Relaxed surfaces of MgMo2O7 (P21/c)

Miller indices refer to the conventional cell with roughly a = 8.1 Å, b = 5.7 Å, c = 15.0 Å, beta = 115.3°. A slab's termination, or an adsorbate's site, needn't be the most stable one. Unless it was free, the lattice is the bulk crystal's, which may come from another functional.

A (001) slab (4 Mg, 8 Mo and 28 O atoms), relaxed in r2SCAN:
40
Lattice="5.7078 0 0 0 8.1386 0 0 0 26.4372" pbc="T T F"
O 0.883 1.11 7.523
O 3.695 1.111 7.54
O 3.729 4.002 7.495
O 0.896 3.975 7.554
Mg 5.147 2.559 7.756
O 2.254 6.643 7.801
Mo 2.285 0.336 8.208
Mo 2.318 4.776 8.185
O 5.084 2.574 9.73
O 4.699 6.785 9.827
O 2.25 0.608 9.919
O 2.349 4.529 9.873
Mo 4.973 2.877 11.427
Mo 4.943 6.566 11.494
O 5.049 4.697 11.796
O 0.744 7.323 11.873
Mg 2.129 0.679 11.968
O 3.5 2.203 12.025
O 0.594 2.043 12.201
O 3.625 7.433 12.328
O 2.082 0.706 14.109
O 5.114 6.095 14.237
O 2.208 5.936 14.412
Mg 3.579 7.459 14.469
O 4.964 0.816 14.565
O 0.658 3.441 14.641
Mo 0.765 1.573 14.943
Mo 0.735 5.261 15.01
O 3.458 7.531 16.518
O 1.009 1.354 16.61
O 3.359 3.609 16.564
O 0.624 5.565 16.707
Mo 3.423 7.802 18.229
Mo 3.39 3.363 18.252
O 3.454 1.495 18.636
Mg 0.561 5.58 18.681
O 1.979 4.136 18.942
O 4.812 4.163 18.884
O 2.013 7.027 18.897
O 4.824 7.028 18.914

A (001) slab (4 Mg, 8 Mo and 28 O atoms), relaxed in r2SCAN:
40
Lattice="5.7078 0 0 0 8.1386 0 0 0 28.5155" pbc="T T F"
O 3.2 5.879 7.264
O 4.047 1.798 7.459
Mo 3.569 6.02 8.897
Mo 3.655 1.592 9.076
O 5.114 5.226 9.179
O 2.097 2.362 9.311
O 3.611 7.859 9.366
Mg 0.762 3.838 9.709
O 2.29 5.192 9.807
O 4.942 2.459 9.988
O 0.786 3.885 11.76
O 3.399 1.162 11.907
O 0.611 0.974 12.101
Mg 4.956 2.496 12.079
O 3.638 4.054 12.176
O 2.126 6.636 12.314
Mo 2.116 4.769 12.577
Mo 2.09 0.319 12.703
O 5.033 2.556 14.112
O 1.889 4.523 14.242
O 4.743 6.79 14.274
O 2.179 0.62 14.403
Mo 4.944 2.856 15.812
Mo 4.969 6.545 15.939
O 4.98 4.678 16.202
O 0.784 7.26 16.34
Mg 2.102 0.679 16.437
O 3.465 2.201 16.414
O 0.545 2.013 16.608
O 3.64 7.429 16.755
O 2.088 0.716 18.528
O 5.144 6.121 18.708
Mg 3.615 7.476 18.806
O 0.757 3.455 19.149
O 4.951 0.813 19.204
O 2.26 6.088 19.337
Mo 0.801 1.583 19.439
Mo 0.715 5.294 19.618
O 1.193 1.377 21.057
O 0.346 5.434 21.252

A (11-2) slab (12 Mg, 24 Mo and 84 O atoms), relaxed in r2SCAN:
120
Lattice="9.9406 0 0 -1.8132 14.7751 0 0 0 29.7341" pbc="T T F"
O 7.97 5.799 7.347
O 1.141 1.795 7.772
O 1.201 13.415 8.369
Mo 7.645 5.665 8.992
O 0.488 4.087 9.1
O 4.257 8.671 9.15
Mo 0.808 2.424 9.298
O 6.132 6.493 9.31
O 4.068 11.472 9.257
O 7.423 3.966 9.387
Mg 4.205 6.756 9.816
O 2.124 6.759 9.909
O 9.231 1.66 9.975
O 9.049 6.506 9.998
Mo 0.87 13.525 10.012
O 4.072 4.748 10.144
Mo 4.093 10.062 10.195
O -0.614 14.481 10.204
Mg 7.364 2.278 10.381
O 2.395 2.351 10.391
O 5.337 2.234 10.555
O 0.611 11.914 10.639
O 7.216 0.218 10.852
Mo 3.928 3.217 10.942
Mo 0.717 6.598 10.926
O 2.353 14.343 10.873
Mg 7.445 14.601 10.866
O 2.569 9.94 11.047
O 7.227 12.637 11.274
O 8.527 10.138 11.396
O 5.598 10.176 11.39
Mg 0.633 10.11 11.467
O 4.417 7.386 11.72
Mo 3.962 14.486 11.813
Mo 7.141 11.033 11.948
O 0.924 5.264 11.966
O 0.644 8.074 11.952
O 7.706 3.069 12.182
O 4.312 12.951 12.452
O 3.885 3.464 12.654
O 9.567 0.394 12.752
O 7.078 5.639 13.031
O 5.622 0.789 13.163
O 0.824 10.45 13.44
Mo 4.327 7.493 13.454
Mo 7.472 4.077 13.571
O 0.736 13.274 13.624
O 7.208 11.085 13.691
O 2.93 8.428 13.861
O 4.144 5.91 14.114
O 5.846 8.338 14.149
Mg 0.904 8.446 14.061
O 8.812 8.401 14.183
Mo 9.371 0.478 14.47
O 6.084 3.48 14.508
Mo 0.829 11.854 14.55
Mg 4.083 3.959 14.64
O 9.074 4.178 14.551
O 0.959 6.522 14.665
O 7.986 1.487 14.789
O 2.063 3.922 14.945
Mg 5.966 1.45 15.095
O 7.277 13.662 15.069
O 0.975 1.231 15.183
O 3.965 1.929 15.226
Mo 7.407 8.33 15.184
Mo 0.678 4.931 15.264
O -0.576 11.783 15.552
O 2.389 11.845 15.585
O 4.092 14.274 15.62
Mg 7.332 11.737 15.673
O 5.306 11.755 15.873
O 1.028 9.098 16.043
O 7.5 6.91 16.111
Mo 2.577 1.331 16.163
O 7.412 9.734 16.294
Mo 3.909 12.69 16.28
O 4.428 4.619 16.571
O 1.158 14.544 16.703
O 0.482 5.014 16.982
O 6.164 1.944 17.08
O 3.924 7.233 17.282
O 2.343 2.34 17.552
O 9.125 0.144 17.768
Mo 1.095 9.151 17.787
O 7.592 12.109 17.782
Mo 4.274 5.698 17.921
O 3.819 12.798 18.014
O -0.291 10.046 18.339
O 2.638 10.007 18.344
Mg 7.603 10.074 18.267
O 1.009 7.546 18.46
O 5.667 10.243 18.688
Mo 6.121 2.191 18.793
Mo 7.519 13.585 18.809
O 2.833 5.19 18.882
Mg 0.791 5.583 18.868
O 5.883 5.841 18.861
O 7.625 8.269 19.095
O 4.713 3.174 19.179
O 7.654 3.058 19.343
Mg 2.685 3.13 19.353
O 8.85 5.703 19.53
Mo 4.143 10.121 19.539
O 5.977 0.66 19.59
Mo 7.366 6.658 19.722
O -0.813 13.677 19.736
O 0.818 3.748 19.759
O 6.112 13.425 19.825
Mg 4.031 13.428 19.918
O 2.626 1.442 20.347
Mo 9.242 2.985 20.436
O 2.104 13.69 20.424
O 4.168 8.712 20.477
O 9.562 1.321 20.634
O 3.979 11.513 20.584
Mo 0.591 14.519 20.742
O 7.035 6.769 21.365
O 8.908 3.613 21.962
O 0.266 14.385 22.387
